Relaxed surfaces of BaPdIn6 (P4/mmm)

Miller indices refer to the conventional cell with roughly a = 4.9 Å, c = 9.0 Å. A slab's termination, or an adsorbate's site, needn't be the most stable one. Unless it was free, the lattice is the bulk crystal's, which may come from another functional.

A (102) slab (4 Ba, 24 In and 4 Pd atoms), relaxed in r2SCAN:
32
Lattice="4.828 0 0 0 13.2855 0 0 0 27.8958" pbc="T T F"
In 2.414 12.341 7.878
In 2.414 1.93 8.389
In 0 5.632 8.483
Ba 0 9.866 8.924
Pd 0 3.038 9.247
In 2.414 7.152 9.21
In 0 0.217 9.583
In 2.414 4.292 10.11
In 2.414 11.975 11.057
In 2.414 8.988 11.465
In 0 2.28 11.836
Ba 0 6.308 12.3
Pd 0 12.853 12.383
In 0 10.133 12.806
In 2.414 3.522 12.962
In 2.414 0.528 13.448
In 2.414 8.498 14.448
In 2.414 5.504 14.934
In 0 12.178 15.089
Pd 0 9.458 15.512
Ba 0 2.717 15.595
In 0 6.746 16.059
In 2.414 0.037 16.431
In 2.414 10.336 16.838
In 2.414 4.733 17.786
In 0 8.809 18.313
Pd 0 5.988 18.649
In 2.414 1.873 18.686
Ba 0 12.445 18.972
In 0 3.393 19.413
In 2.414 7.095 19.507
In 2.414 9.97 20.018

A (001) slab (4 Ba, 24 In and 4 Pd atoms), relaxed in r2SCAN:
32
Lattice="4.828 0 0 0 9.6561 0 0 0 34.0499" pbc="T T F"
Ba 0 0 8.245
In 2.414 2.539 8.939
In 2.414 7.117 8.939
In 2.414 0 10.926
In 0 2.522 10.877
In 2.414 4.828 10.91
In 0 7.134 10.877
Pd 0 0 12.364
Pd 0 4.828 12.492
In 2.414 0 13.878
In 0 2.388 13.868
In 2.414 4.828 13.898
In 0 7.268 13.868
In 2.414 2.406 15.615
In 2.414 7.25 15.615
Ba 0 0 17.039
Ba 0 4.828 17.011
In 2.414 2.422 18.435
In 2.414 7.234 18.435
In 2.414 0 20.152
In 0 2.44 20.182
In 2.414 4.828 20.172
In 0 7.216 20.182
Pd 0 0 21.558
Pd 0 4.828 21.686
In 2.414 0 23.14
In 2.414 4.828 23.124
In 0 2.306 23.173
In 0 7.35 23.173
In 2.414 2.289 25.111
In 2.414 7.367 25.111
Ba 0 4.828 25.804

A (101) slab (6 Ba, 36 In and 6 Pd atoms), relaxed in r2SCAN:
48
Lattice="4.828 0 0 0 20.647 0 0 0 28.6025" pbc="T T F"
Ba 0 0.231 8.105
In 0 6.116 8.622
In 0 16.609 8.75
In 2.414 7.778 8.964
In 2.414 18.267 9.056
In 2.414 2.747 9.168
In 2.414 13.221 9.567
Pd 0 3.855 10.045
Pd 0 14.38 10.233
In 2.414 10.375 10.261
In 2.414 0.016 10.654
In 2.414 5.298 10.68
In 2.414 15.864 10.856
In 0 11.829 11.442
In 0 1.501 11.516
Ba 0 8.097 12.028
Ba 0 18.421 12.287
In 0 4.172 12.786
In 0 14.511 12.927
In 2.414 10.875 13.412
In 2.414 0.459 13.605
In 2.414 5.698 13.578
In 2.414 15.974 13.82
Pd 0 1.775 14.301
Pd 0 12.098 14.301
In 2.414 8.223 14.783
In 2.414 3.09 14.998
In 2.414 18.498 15.025
In 2.414 13.321 15.19
In 0 9.686 15.675
In 0 20.025 15.817
Ba 0 5.775 16.316
Ba 0 16.1 16.574
In 0 2.049 17.086
In 0 12.368 17.16
In 2.414 8.333 17.747
In 2.414 3.534 17.948
In 2.414 18.899 17.923
In 2.414 13.821 18.341
Pd 0 9.816 18.37
Pd 0 20.342 18.558
In 2.414 10.976 19.036
In 2.414 0.802 19.435
In 2.414 5.929 19.547
In 2.414 16.419 19.638
In 0 7.587 19.853
In 0 18.081 19.981
Ba 0 3.318 20.497

A (100) slab (3 Ba, 18 In and 3 Pd atoms), relaxed in r2SCAN with the first 8 atoms held:
24
Lattice="4.828 0 0 0 9.1249 0 0 0 27.8701" pbc="T T F"
Ba 0 0 12.728
In 2.414 3.085 12.728
Pd 0 4.562 12.728
In 2.414 6.04 12.728
In 2.414 1.398 15.142
In 0 3.085 15.142
In 0 6.04 15.142
In 2.414 7.727 15.142
In 2.414 3.072 7.76
In 2.414 6.053 7.76
Ba 0 0 7.863
Pd 0 4.562 8.077
In 2.414 1.398 10.263
In 0 3.074 10.332
In 0 6.051 10.332
In 2.414 7.727 10.263
Pd 0 4.562 17.517
Ba 0 0 17.615
In 2.414 3.067 17.603
In 2.414 6.057 17.603
In 0 3.106 19.952
In 0 6.019 19.952
In 2.414 1.448 20.153
In 2.414 7.677 20.153
